Relaxed point defects in Ga2BeSiN4 (I-4)

Each is one defect in a periodic cell, named by the atoms that it adds and removes. Nearby atoms may have rearranged, and its site needn't be the most stable one. Unless it was free, the lattice is the bulk crystal's, which may come from another functional.

Ga in place of one N atom (Be10Ga21N39Si10, charge +2), loosely relaxed in r2SCAN:
80
Lattice="4.2894 0 8.4705 -8.5788 4.2894 0 -4.2894 -8.5788 0" pbc="T T T"
Si -6.45 2.177 0.001
N -5.545 -5.383 1.02
N -7.353 -3.181 1.046
N -3.115 -3.244 1.035
N -5.521 -1.072 1.045
N -9.687 -0.958 1.01
N -3.089 1.091 1.03
N -9.861 -5.26 1.079
Ga -11.288 -3.6 1.076
N -1.347 -1.176 1.092
N -7.333 1.142 1.059
Be -6.444 -4.26 2.109
Be -2.14 -4.282 2.076
Ga -0.026 -2.162 2.12
Ga -8.562 -2.107 2.093
Ga -4.305 -2.149 2.102
Be -6.433 0.008 2.113
Be -2.198 -0.04 2.133
Ga -4.234 2.118 2.141
Ga -4.473 -6.435 2.163
Be -10.379 -4.743 2.641
N -3.249 -5.265 3.121
N -7.524 -5.196 3.187
N -9.632 -3.369 3.201
N -5.357 -3.372 3.167
N -1.066 -3.378 3.181
N 1.059 -0.962 3.244
N -7.518 -0.913 3.185
N -3.258 -0.924 3.181
N -5.346 0.945 3.183
N -1.121 0.879 3.219
Ga -2.169 -6.427 4.244
Si -4.293 -4.291 4.2
Si -0.017 -4.305 4.229
Ga -6.419 -2.13 4.219
Ga -2.142 -2.14 4.207
Si -4.284 0.006 4.231
Si -8.534 -4.272 4.278
Si -0.024 -0.003 4.262
Ga -6.44 2.062 4.323
Ga -2.159 2.155 4.271
N -3.341 -3.247 5.221
N -3.394 -7.509 5.277
N -0.934 -5.364 5.279
N -5.213 -5.337 5.269
N 0.889 -3.251 5.301
N -7.639 -3.207 5.29
N -0.934 -1.063 5.287
N -5.205 -1.04 5.264
N -3.377 1.079 5.294
N -5.221 3.248 5.277
Be -4.304 -6.408 6.345
Ga -2.149 -4.282 6.328
Ga -6.396 -4.237 6.334
Be -8.567 -2.147 6.345
Be -4.212 -2.117 6.262
Ga -6.424 0.011 6.326
Ga -2.129 0.026 6.342
Ga 2.09 -0.005 6.324
Be -4.316 2.163 6.339
Be -0.031 -2.157 6.355
N -5.24 -3.019 7.284
N -1.135 -7.348 7.39
N -3.226 -5.497 7.404
N -1.1 -3.078 7.414
N -7.46 -1.216 7.4
N -3.17 -1.193 7.394
N 1.056 -1.226 7.409
N -5.386 1.255 7.398
N -1.098 1.277 7.431
N -3.198 3.16 7.453
Si -6.19 -1.978 8.323
Si -2.186 -6.422 8.44
Ga -0.013 -4.314 8.449
Ga -4.241 -4.229 8.429
Ga 3.992 -0.111 8.434
Ga -4.21 0.087 8.421
Si 2.075 -2.194 8.458
Si -2.135 -2.129 8.455
Ga -0.028 0 8.458

Ga in place of one N atom (Be10Ga21N39Si10, charge +4), loosely relaxed in r2SCAN:
80
Lattice="4.2894 0 8.4705 -8.5788 4.2894 0 -4.2894 -8.5788 0" pbc="T T T"
N -5.54 -5.346 1
N -7.359 -3.182 1.038
N -3.086 -3.203 1.038
N -9.807 -1.071 1.041
N -5.522 -1.071 1.037
N -1.25 -1.105 1.047
N -3.053 1.077 1.007
N -9.845 -5.319 1.094
N -7.36 1.1 1.05
Ga -11.235 -3.743 1.527
Be -2.17 -4.257 2.104
Be -6.451 -4.236 2.104
Ga -0.03 -2.181 2.098
Ga -8.541 -2.119 2.095
Ga -4.302 -2.128 2.102
Be -6.437 -0.006 2.099
Be -2.159 -0.017 2.1
Ga -4.185 2.056 2.128
Ga -4.489 -6.263 2.22
Be -5.883 3.631 2.744
N 1.078 -0.893 3.141
N -7.533 -5.196 3.175
N -3.24 -5.199 3.164
N -9.661 -3.378 3.157
N -5.359 -3.358 3.168
N -1.074 -3.363 3.172
N -7.532 -0.911 3.174
N -3.238 -0.908 3.165
N -5.348 0.933 3.174
N -1.07 0.921 3.159
Si -4.307 -4.252 4.235
Si -0.029 -4.298 4.214
Ga -6.425 -2.122 4.211
Ga -2.153 -2.13 4.212
Si -4.278 -0.006 4.227
Si -0.017 0.025 4.244
Ga -2.172 -6.403 4.256
Si -8.522 -4.27 4.278
Ga -6.438 2.032 4.324
Ga -2.16 2.155 4.272
N -3.387 -7.496 5.264
N -5.219 -5.331 5.273
N -0.94 -5.348 5.269
N -7.65 -3.198 5.287
N -3.369 -3.216 5.267
N 0.876 -3.239 5.284
N -5.217 -1.046 5.276
N -0.922 -1.047 5.257
N -3.37 1.066 5.279
N -5.234 3.251 5.251
Be -4.307 -6.409 6.348
Be -0.018 -6.415 6.315
Ga -6.428 -4.279 6.327
Ga -2.154 -4.269 6.334
Be -4.233 -2.095 6.292
Be -0.028 -2.137 6.343
Ga -6.435 0.03 6.309
Ga -2.133 0.012 6.34
Ga 2.082 0.007 6.312
Be -4.303 2.119 6.324
N -1.105 -7.329 7.375
N -3.222 -5.499 7.402
N -5.379 -3.088 7.422
N -1.104 -3.048 7.395
N -7.522 -1.197 7.391
N -3.204 -1.208 7.4
N 1.075 -1.217 7.398
N -5.389 1.233 7.4
N -1.093 1.254 7.423
N -3.195 3.101 7.427
Si -6.281 -1.929 8.259
Ga 4.068 -0.126 8.274
Si -2.168 -6.417 8.432
Ga -0.025 -4.241 8.447
Si 2.102 -2.162 8.448
Ga -4.249 0.045 8.425
Ga -0.02 -0.009 8.449
Ga -4.238 -4.275 8.464
Si -2.141 -2.125 8.452
Si -2.16 2.131 8.466

Ga in place of one N atom (Be10Ga21N39Si10, charge -2), loosely relaxed in r2SCAN:
80
Lattice="4.2894 0 8.4705 -8.5788 4.2894 0 -4.2894 -8.5788 0" pbc="T T T"
N -5.634 -5.315 1.024
N -3.115 -3.25 1.013
N -7.376 -3.172 1.048
N -1.302 -1.183 1.033
N -5.502 -1.097 1.035
N -9.721 -0.969 1
N -3.023 1.033 1.022
N -7.304 1.103 1.05
N -9.67 -5.486 1.062
Ga -11.584 -3.373 1.207
Be -6.471 -4.269 2.109
Be -2.144 -4.281 2.082
Ga -4.295 -2.177 2.098
Ga -8.634 -2.144 2.088
Be -6.421 -0.009 2.109
Be -2.125 -0.039 2.094
Ga -4.196 2.077 2.129
Ga -8.54 2.185 2.083
Ga -4.412 -6.337 2.158
Be -10.496 -4.527 2.358
N -7.491 -5.238 3.216
N -3.236 -5.115 3.22
N -5.366 -3.359 3.19
N -1.032 -3.357 3.151
N -3.231 -0.958 3.156
N -7.519 -0.929 3.171
N -5.317 0.893 3.182
N -1.138 0.885 3.25
N -9.523 -3.389 3.285
N 1.095 -1.026 3.294
Ga -2.179 -6.451 4.15
Ga -2.114 -2.155 4.201
Ga -6.445 -2.143 4.238
Si -8.584 -0.007 4.208
Si -4.262 -0.033 4.213
Si 0.003 -0.014 4.213
Si -8.511 -4.315 4.297
Si -4.288 -4.253 4.255
Ga -6.398 2.079 4.279
Ga -2.128 2.134 4.291
N -3.382 -7.521 5.243
N -0.94 -5.356 5.237
N -5.197 -5.328 5.298
N 0.915 -3.256 5.273
N -7.611 -3.245 5.326
N -3.336 -3.194 5.271
N -5.193 -1.063 5.254
N -0.912 -1.081 5.275
N -3.37 1.017 5.278
N -5.183 3.2 5.303
Be -4.271 -6.429 6.334
Ga -2.148 -4.305 6.325
Be -8.579 -2.151 6.326
Be -0.007 -2.174 6.333
Be -4.221 -2.127 6.306
Ga -6.412 0.013 6.299
Ga -2.11 -0.005 6.329
Ga 2.115 -0.014 6.299
Be -4.26 2.1 6.337
Ga -6.407 -4.273 6.421
N -1.159 -7.35 7.325
N -5.246 -3.009 7.304
N -7.479 -1.163 7.304
N -3.158 2.953 7.34
N -3.22 -5.506 7.397
N -1.099 -3.083 7.407
N 1.079 -1.258 7.384
N -3.164 -1.198 7.404
N -5.372 1.216 7.39
N -1.045 1.198 7.4
Si -6.336 -2.04 8.339
Si -2.157 -6.442 8.435
Ga -0.015 -4.36 8.445
Si 2.112 -2.202 8.445
Ga 4.19 -0.09 8.365
Ga -4.224 0.056 8.447
Ga -4.305 -4.262 8.469
Si -2.144 -2.149 8.456
Ga 0.022 -0.026 8.451
Si -2.093 2.135 8.461

Ga in place of one N atom (Be10Ga21N39Si10, charge -4), loosely relaxed in r2SCAN:
80
Lattice="4.2894 0 8.4705 -8.5788 4.2894 0 -4.2894 -8.5788 0" pbc="T T T"
N -5.623 -5.33 1.044
N -7.41 -3.202 1.007
N -3.132 -3.244 1.018
N -1.31 -1.196 1.036
N -5.513 -1.103 1.032
N -9.725 -0.93 1.027
N -3.016 1.025 1.021
N -7.265 1.145 1.017
Ga -11.525 -3.393 1.147
N -9.664 -5.513 1.265
Ga -4.371 -6.367 2.143
Be -6.492 -4.279 2.092
Be -2.131 -4.27 2.09
Ga -8.641 -2.172 2.06
Ga -4.312 -2.172 2.099
Be -2.117 -0.053 2.087
Be -6.42 0.005 2.088
Ga -8.511 2.179 2.052
Ga -4.162 2.055 2.185
Be -10.463 -4.529 2.411
N -1.022 -3.346 3.147
N -3.225 -0.966 3.148
N -7.462 -5.239 3.244
N -3.219 -5.113 3.207
N -5.367 -3.359 3.184
N -7.521 -0.945 3.167
N -5.315 0.858 3.187
N -1.128 0.874 3.236
N -9.493 -3.382 3.327
N 1.074 -1.02 3.291
Ga -2.169 -6.452 4.15
Si -4.286 -4.256 4.245
Ga -2.103 -2.154 4.2
Si -8.585 -0.019 4.195
Si -4.258 -0.044 4.202
Si 0.001 -0.018 4.213
Ga -6.402 2.071 4.241
Si -8.478 -4.325 4.34
Ga -6.458 -2.179 4.267
Ga -2.106 2.139 4.298
N -3.373 -7.528 5.235
N -0.938 -5.359 5.235
N -5.196 -1.054 5.219
N -5.163 -5.343 5.261
N 0.907 -3.255 5.255
N -3.332 -3.191 5.265
N -0.915 -1.072 5.281
N -3.366 1.006 5.26
N -5.209 3.179 5.28
N -7.571 -3.288 5.389
Ga -2.146 -4.307 6.334
Be -8.568 -2.178 6.345
Be -0.016 -2.168 6.334
Be -4.207 -2.05 6.287
Ga -6.438 -0.021 6.28
Ga -2.091 0.031 6.347
Ga 2.118 -0.026 6.295
Be -4.335 2.057 6.32
Be -4.266 -6.399 6.353
Ga -6.287 -4.37 6.614
N -1.156 -7.371 7.332
N -5.229 -2.763 7.274
N -7.532 -1.145 7.318
N -3.348 2.879 7.312
N -3.172 -5.516 7.395
N -1.106 -3.069 7.405
N 1.068 -1.256 7.386
N -3.138 -1.155 7.398
N -5.429 1.17 7.382
N -1.027 1.229 7.394
Si -6.318 -1.976 8.324
Ga -4.395 4.156 8.338
Si -2.146 -6.443 8.435
Ga -4.515 -4.346 8.368
Si 2.099 -2.211 8.44
Ga -0.006 -0.011 8.448
Si -2.035 2.334 8.4
Ga -0.045 -4.346 8.451
Si -2.177 -2.157 8.452
Ga -4.202 0.09 8.452

Ga in place of one N atom (Be10Ga21N39Si10, charge +3, atomic moments summing to 0.7 μB), loosely relaxed in r2SCAN:
80
Lattice="4.2894 0 8.4705 -8.5788 4.2894 0 -4.2894 -8.5788 0" pbc="T T T"
N -5.538 -5.367 1.007
N -7.351 -3.18 1.046
N -3.106 -3.23 1.038
N -5.521 -1.072 1.043
N -9.736 -1.002 1.037
N -3.076 1.087 1.023
N -9.864 -5.275 1.076
N -1.314 -1.152 1.064
N -7.346 1.122 1.056
Ga -11.313 -3.723 1.186
Be -2.151 -4.262 2.1
Be -6.446 -4.247 2.114
Ga -0.031 -2.167 2.108
Ga -8.549 -2.115 2.104
Ga -4.304 -2.139 2.103
Be -6.434 0.002 2.109
Be -2.178 -0.028 2.11
Ga -4.216 2.096 2.138
Ga -4.469 -6.313 2.206
Be -10.293 -4.786 2.682
N -7.523 -5.198 3.183
N -3.233 -5.22 3.156
N -9.619 -3.366 3.204
N -5.356 -3.364 3.171
N -1.07 -3.365 3.183
N -7.522 -0.91 3.184
N -3.245 -0.917 3.173
N 1.072 -0.922 3.186
N -5.345 0.936 3.177
N -1.079 0.905 3.17
Ga -2.158 -6.418 4.25
Si -4.3 -4.268 4.226
Si -0.019 -4.296 4.224
Ga -6.424 -2.128 4.22
Ga -2.15 -2.133 4.216
Si -4.281 -0.004 4.228
Si -0.013 0.014 4.244
Si -8.521 -4.271 4.285
Ga -6.435 2.056 4.31
Ga -2.155 2.154 4.267
N -3.389 -7.501 5.266
N -0.932 -5.352 5.279
N -5.213 -5.337 5.275
N -7.637 -3.205 5.3
N -3.362 -3.229 5.257
N 0.889 -3.239 5.29
N -5.211 -1.046 5.274
N -0.925 -1.049 5.266
N -3.367 1.067 5.28
N -5.223 3.244 5.268
Be -4.301 -6.412 6.346
Ga -6.415 -4.265 6.334
Ga -2.15 -4.275 6.333
Be -8.582 -2.138 6.335
Be -4.235 -2.106 6.296
Be -0.028 -2.144 6.344
Ga -6.43 0.021 6.317
Ga -2.13 0.014 6.341
Ga 2.083 -0.004 6.312
Be -4.31 2.13 6.32
N -1.126 -7.344 7.378
N -3.221 -5.499 7.406
N -5.331 -3.055 7.382
N -1.102 -3.06 7.403
N -7.49 -1.205 7.404
N -3.191 -1.202 7.401
N 1.063 -1.224 7.402
N -5.389 1.24 7.399
N -1.09 1.259 7.426
N -3.198 3.101 7.417
Si -6.253 -1.941 8.325
Ga 4.014 -0.155 8.322
Si -2.176 -6.426 8.438
Ga -0.023 -4.275 8.445
Ga -4.231 0.065 8.429
Ga -4.228 -4.251 8.45
Si 2.08 -2.188 8.451
Si -2.138 -2.126 8.455
Ga -0.021 -0.006 8.456
Si -2.16 2.144 8.461

Ga in place of one N atom (Be10Ga21N39Si10, charge +1, atomic moments summing to 0.7 μB), loosely relaxed in r2SCAN:
80
Lattice="4.2894 0 8.4705 -8.5788 4.2894 0 -4.2894 -8.5788 0" pbc="T T T"
N -5.532 -5.393 1.041
N -3.116 -3.249 1.034
N -5.519 -1.076 1.048
N -9.698 -0.969 1.01
N -3.091 1.092 1.037
N -9.877 -5.253 1.067
Ga -11.447 -3.515 1.08
N -7.353 -3.184 1.051
N -1.345 -1.172 1.064
N -7.332 1.14 1.055
Be -6.438 -4.271 2.118
Be -2.139 -4.278 2.088
Ga -4.304 -2.158 2.103
Ga -8.575 -2.115 2.098
Ga -0.021 -2.137 2.104
Be -6.435 0.009 2.111
Be -2.183 -0.031 2.122
Ga -4.253 2.135 2.131
Ga -4.416 -6.413 2.224
Be -10.42 -4.65 2.594
N -7.524 -5.201 3.194
N -3.233 -5.199 3.179
N -9.597 -3.361 3.238
N -5.359 -3.366 3.18
N -1.055 -3.364 3.175
N 1.063 -0.96 3.246
N -7.521 -0.913 3.185
N -3.252 -0.932 3.169
N -5.346 0.939 3.176
N -1.132 0.885 3.237
Ga -2.165 -6.42 4.24
Si -4.289 -4.271 4.228
Si -0.014 -4.294 4.227
Ga -6.429 -2.134 4.227
Ga -2.136 -2.137 4.207
Si -4.282 -0.003 4.216
Si -8.531 -4.277 4.29
Si -0.025 0 4.257
Ga -6.437 2.073 4.304
Ga -2.158 2.156 4.276
N -3.337 -3.221 5.244
N -3.393 -7.507 5.271
N -0.929 -5.352 5.28
N -5.207 -5.332 5.28
N -7.632 -3.216 5.308
N 0.896 -3.244 5.295
N -0.93 -1.063 5.29
N -5.206 -1.043 5.257
N -3.378 1.054 5.277
N -5.22 3.235 5.278
Ga -2.148 -4.28 6.336
Be -8.571 -2.148 6.349
Be -4.213 -2.114 6.274
Ga -6.425 0.01 6.321
Ga -2.127 0.025 6.343
Ga 2.09 -0.008 6.319
Be -4.301 2.129 6.32
Be -4.293 -6.409 6.35
Ga -6.405 -4.257 6.362
Be -0.027 -2.157 6.354
N -5.237 -3.017 7.285
N -1.144 -7.357 7.374
N -3.215 -5.496 7.419
N -1.097 -3.078 7.421
N -7.464 -1.206 7.385
N -3.169 -1.19 7.401
N 1.055 -1.232 7.406
N -5.391 1.24 7.395
N -1.08 1.262 7.432
N -3.206 3.04 7.351
Si -6.219 -2.004 8.326
Ga -4.257 -4.229 8.437
Ga 4.054 -0.159 8.357
Ga -4.22 0.079 8.43
Si -2.167 -6.436 8.453
Ga -0.013 -4.328 8.456
Si 2.076 -2.199 8.455
Si -2.138 -2.131 8.46
Ga -0.019 -0.003 8.462
Si -2.167 2.173 8.451

Ga in place of one N atom (Be10Ga21N39Si10, charge -1, atomic moments summing to 0.7 μB), loosely relaxed in r2SCAN:
80
Lattice="4.2894 0 8.4705 -8.5788 4.2894 0 -4.2894 -8.5788 0" pbc="T T T"
N -5.594 -5.342 1.039
N -3.112 -3.259 1.022
N -7.361 -3.182 1.044
N -1.317 -1.191 1.041
N -5.501 -1.096 1.038
N -9.702 -0.976 1.003
N -3.038 1.045 1.028
N -7.307 1.112 1.046
N -9.717 -5.426 1.054
Ga -11.637 -3.354 1.152
Be -6.456 -4.274 2.112
Be -2.138 -4.284 2.09
Ga -4.295 -2.178 2.1
Ga -8.595 -2.131 2.089
Be -6.418 -0.006 2.105
Be -2.14 -0.037 2.104
Ga -4.213 2.094 2.118
Ga -8.559 2.167 2.083
Ga -4.417 -6.335 2.237
Be -10.484 -4.553 2.374
N -7.504 -5.227 3.205
N -3.225 -5.121 3.235
N -9.563 -3.384 3.239
N -5.36 -3.364 3.192
N -1.033 -3.362 3.158
N -3.236 -0.956 3.158
N 1.087 -0.988 3.249
N -7.513 -0.925 3.174
N -5.323 0.905 3.173
N -1.15 0.892 3.265
Ga -2.166 -6.436 4.185
Ga -2.117 -2.151 4.203
Ga -6.437 -2.145 4.235
Si -8.58 -0.008 4.212
Si -4.27 -0.03 4.21
Si -0.006 -0.006 4.223
Si -8.53 -4.304 4.278
Si -4.284 -4.249 4.262
Ga -6.412 2.086 4.266
Ga -2.15 2.144 4.298
N -3.375 -7.52 5.249
N -0.924 -5.358 5.253
N -5.197 -5.33 5.298
N -7.625 -3.243 5.31
N -3.329 -3.195 5.274
N 0.918 -3.25 5.271
N -5.198 -1.062 5.255
N -0.908 -1.08 5.275
N -3.378 1.017 5.277
N -5.198 3.208 5.284
Be -4.269 -6.429 6.338
Ga -2.138 -4.3 6.329
Be -8.57 -2.161 6.335
Be -0.006 -2.171 6.336
Be -4.211 -2.125 6.299
Ga -6.416 0.009 6.305
Ga -2.11 0 6.328
Ga 2.113 -0.017 6.307
Be -4.273 2.094 6.32
Ga -6.41 -4.273 6.401
N -1.137 -7.369 7.347
N -5.233 -3.022 7.297
N -7.466 -1.188 7.335
N -3.168 2.951 7.319
N -3.199 -5.516 7.402
N -1.088 -3.087 7.41
N 1.075 -1.257 7.389
N -3.158 -1.199 7.402
N -5.378 1.216 7.39
N -1.046 1.208 7.405
Si -6.272 -2.037 8.331
Ga -4.415 4.12 8.342
Si -2.142 -6.453 8.447
Si 2.1 -2.211 8.447
Ga -4.216 0.06 8.437
Si -2.107 2.139 8.448
Ga -0.01 -4.357 8.451
Ga -4.272 -4.268 8.45
Si -2.134 -2.148 8.454
Ga 0.018 -0.025 8.453

Ga in place of one Be atom (Be9Ga21N40Si10, charge +1), loosely relaxed in r2SCAN:
80
Lattice="4.2894 0 8.4705 -8.5788 4.2894 0 -4.2894 -8.5788 0" pbc="T T T"
Si -6.401 -6.432 0.035
Ga -4.283 -4.285 0.004
Ga -8.596 -4.247 0.043
Si -2.14 -2.151 0
Si -10.731 -2.14 0.003
Si -6.434 -2.143 0.006
Ga -4.276 -0.038 0.037
Ga -0.003 -0.001 0.015
Si -6.474 2.141 0.028
N -9.809 -5.382 1.038
N -3.068 1.092 1.049
N -5.494 -5.373 1.069
N -11.648 -3.202 1.053
N -7.352 -3.193 1.061
N -3.064 -3.201 1.052
N -9.808 -1.088 1.053
N -5.518 -1.088 1.059
N -1.227 -1.088 1.051
N -7.38 1.078 1.06
Ga -4.278 -6.433 2.127
Be -10.727 -4.294 2.111
Be -6.431 -4.283 2.117
Be -2.143 -4.287 2.117
Ga -0.016 -2.158 2.118
Ga -8.572 -2.131 2.117
Ga -4.289 -2.142 2.112
Be -6.44 -0.002 2.122
Be -2.143 -0.007 2.117
Ga -4.304 2.144 2.108
N -7.532 -5.207 3.163
N -3.233 -5.21 3.195
N -9.632 -3.371 3.165
N -5.351 -3.351 3.173
N -1.066 -3.371 3.192
N -7.525 -0.913 3.188
N -3.234 -0.92 3.181
N 1.057 -0.94 3.166
N -5.348 0.919 3.179
N -1.053 0.921 3.188
Ga -2.099 -6.419 4.197
Si -8.58 -4.289 4.22
Si -4.291 -4.257 4.204
Si 0.004 -4.282 4.236
Ga -6.439 -2.136 4.231
Ga -2.15 -2.144 4.225
Si -4.298 -0.006 4.229
Si 0 -0.034 4.201
Ga -6.433 2.136 4.228
Ga -2.188 2.132 4.19
N -3.292 -7.582 5.222
N -5.289 -5.286 5.223
N -0.924 -5.338 5.289
N -7.677 -3.218 5.273
N -3.374 -3.232 5.285
N 0.922 -3.226 5.286
N -5.215 -1.061 5.285
N -0.919 -1.058 5.281
N -3.367 1.05 5.279
N -5.196 3.218 5.272
Ga -2.108 -4.241 6.344
Ga -2.184 -0.049 6.338
Be -4.287 2.131 6.347
Ga -4.291 -6.435 6.352
Be -0.005 -6.424 6.353
Ga -6.487 -4.253 6.363
Be -4.303 -2.151 6.354
Be 0.013 -2.14 6.354
Ga -6.437 -0.001 6.35
Ga 2.194 -0.036 6.363
N -1.089 -7.351 7.425
N -5.389 -3.069 7.42
N -1.073 -3.047 7.428
N -7.496 -1.221 7.421
N -3.217 -1.242 7.426
N 1.096 -1.22 7.42
N -5.377 1.221 7.417
N -3.208 3.061 7.421
N -3.143 -5.437 7.484
N -1.152 1.147 7.48
Ga -4.302 -0.008 8.469

Ga in place of one Si atom (Be10Ga21N40Si9, charge -1), loosely relaxed in r2SCAN:
80
Lattice="4.2894 0 8.4705 -8.5788 4.2894 0 -4.2894 -8.5788 0" pbc="T T T"
Si -6.434 -6.425 -0.001
Ga -4.291 -4.291 0.003
Si -10.726 -2.144 0.002
Si -6.441 -2.149 0.003
Ga -8.584 -0.007 -0.001
Ga 0.002 0.001 0.019
N -9.79 -5.379 1.021
N -5.517 -5.359 1.042
N -3.066 -3.205 1.05
N -5.509 -1.092 1.043
N -1.224 -1.094 1.047
N -7.352 1.069 1.028
N -3.088 1.087 1.018
N -11.64 -3.198 1.052
N -7.367 -3.194 1.061
N -9.807 -1.086 1.053
Ga -4.305 -6.432 2.115
Be -10.716 -4.313 2.104
Be -6.443 -4.289 2.116
Be -2.146 -4.291 2.124
Ga -8.587 -2.138 2.127
Ga -4.288 -2.148 2.116
Be -6.425 -0.002 2.109
Be -2.155 0.019 2.104
Ga -8.564 2.137 2.11
Ga -4.292 2.143 2.104
N -1.156 0.992 3.089
N -7.429 3.295 3.087
N -7.546 -5.196 3.18
N -3.236 -5.21 3.184
N -9.643 -3.355 3.189
N -5.352 -3.369 3.184
N -1.055 -3.371 3.181
N -7.517 -0.916 3.183
N -3.23 -0.935 3.183
N -5.329 0.906 3.177
Si -8.593 -4.282 4.234
Si -4.299 -4.301 4.235
Ga -6.435 -2.144 4.233
Si -8.571 0.012 4.235
Si -4.28 -0.008 4.229
Ga -0.001 0 4.236
Ga -6.424 2.146 4.215
Ga -2.159 2.144 4.214
Ga -2.145 -6.425 4.259
Ga -2.149 -2.158 4.251
N -5.229 -5.35 5.282
N -0.905 -5.327 5.29
N -3.386 -3.251 5.287
N -7.66 -3.227 5.285
N 0.935 -3.227 5.281
N -5.21 -1.063 5.283
N -3.375 1.054 5.285
N -5.211 3.234 5.29
N -3.295 -7.427 5.384
N -0.998 -1.157 5.379
Ga -6.432 0.004 6.345
Be -4.269 -6.425 6.359
Be 0.003 -6.428 6.359
Ga -6.44 -4.293 6.351
Ga -2.143 -4.285 6.354
Be -4.293 -2.156 6.354
Be -0.022 -2.153 6.363
Ga -2.156 -0.02 6.353
Ga 2.151 0.015 6.365
Be -4.291 2.143 6.351
N -1.068 -7.347 7.443
N -3.198 -5.488 7.434
N -5.385 -3.067 7.421
N -1.091 -3.079 7.442
N -7.485 -1.216 7.422
N -3.224 -1.237 7.436
N 1.09 -1.231 7.422
N -5.378 1.219 7.42
N -1.098 1.221 7.407
N -3.208 3.069 7.424
Ga -0.008 -0.001 8.445
Ga -4.287 -4.282 8.47
Si 2.146 -2.145 8.469
Si -2.144 2.137 8.459

Si in place of one N atom (Be10Ga20N39Si11, charge +1), loosely relaxed in r2SCAN:
80
Lattice="4.2894 0 8.4705 -8.5788 4.2894 0 -4.2894 -8.5788 0" pbc="T T T"
Ga -4.311 0.002 -0.001
N -10.017 -5.118 1.037
Si -11.421 -3.599 1.037
N -3.102 -3.242 1.037
N -1.319 -1.142 1.038
N -9.726 -1.016 1.01
N -7.346 1.142 1.05
N -3.109 1.114 1.044
N -5.486 -5.426 1.059
N -7.349 -3.193 1.059
N -5.522 -1.075 1.052
Be -6.417 -4.288 2.122
Be -2.141 -4.287 2.096
Ga -4.3 -2.159 2.1
Ga -8.574 -2.122 2.113
Ga -0.029 -2.128 2.105
Be -6.44 0.012 2.108
Be -2.172 -0.021 2.114
Ga -4.308 -6.464 2.224
Ga -4.265 2.155 2.155
Be -10.503 -4.538 2.655
N -7.521 -5.195 3.195
N -3.219 -5.195 3.193
N -5.352 -3.369 3.18
N -1.055 -3.363 3.174
N -7.521 -0.909 3.186
N -3.245 -0.932 3.157
N -5.354 0.945 3.167
N -1.107 0.882 3.222
N -9.573 -3.34 3.286
N 1.04 -0.984 3.283
Si -4.28 -4.272 4.227
Si -0.013 -4.291 4.23
Ga -6.428 -2.138 4.225
Ga -2.137 -2.137 4.209
Si -4.28 -0.006 4.202
Ga -2.159 -6.411 4.263
Si -8.526 -4.278 4.305
Si -0.035 -0.007 4.273
Ga -6.443 2.072 4.306
Ga -2.143 2.146 4.257
N -3.334 -3.219 5.248
N -5.206 -1.039 5.247
N -3.398 -7.508 5.279
N -5.198 -5.341 5.272
N -0.926 -5.342 5.291
N -7.621 -3.219 5.319
N 0.895 -3.247 5.303
N -0.943 -1.063 5.307
N -3.374 1.045 5.254
N -5.225 3.23 5.275
Ga -2.144 -4.274 6.345
Be -4.212 -2.115 6.271
Ga -6.428 0.005 6.321
Ga 2.088 -0.012 6.321
Be -4.301 2.105 6.294
Be -4.292 -6.411 6.356
Ga -6.399 -4.275 6.35
Be -0.028 -2.158 6.365
Be -8.575 -2.147 6.35
Ga -2.14 0.029 6.352
N -5.237 -3.02 7.273
N -3.223 2.995 7.283
N -1.149 -7.358 7.367
N -3.212 -5.493 7.436
N -1.094 -3.08 7.435
N -7.473 -1.211 7.381
N -3.174 -1.193 7.41
N 1.052 -1.228 7.412
N -5.394 1.228 7.396
N -1.081 1.273 7.447
Si -6.247 -2.034 8.3
Ga 4.112 -0.152 8.3
Ga -4.253 -4.215 8.426
Ga -4.244 0.058 8.44
Si -2.211 2.177 8.422
Si -2.152 -6.438 8.463
Ga -0.004 -4.329 8.466
Si 2.087 -2.189 8.454
Si -2.138 -2.133 8.466
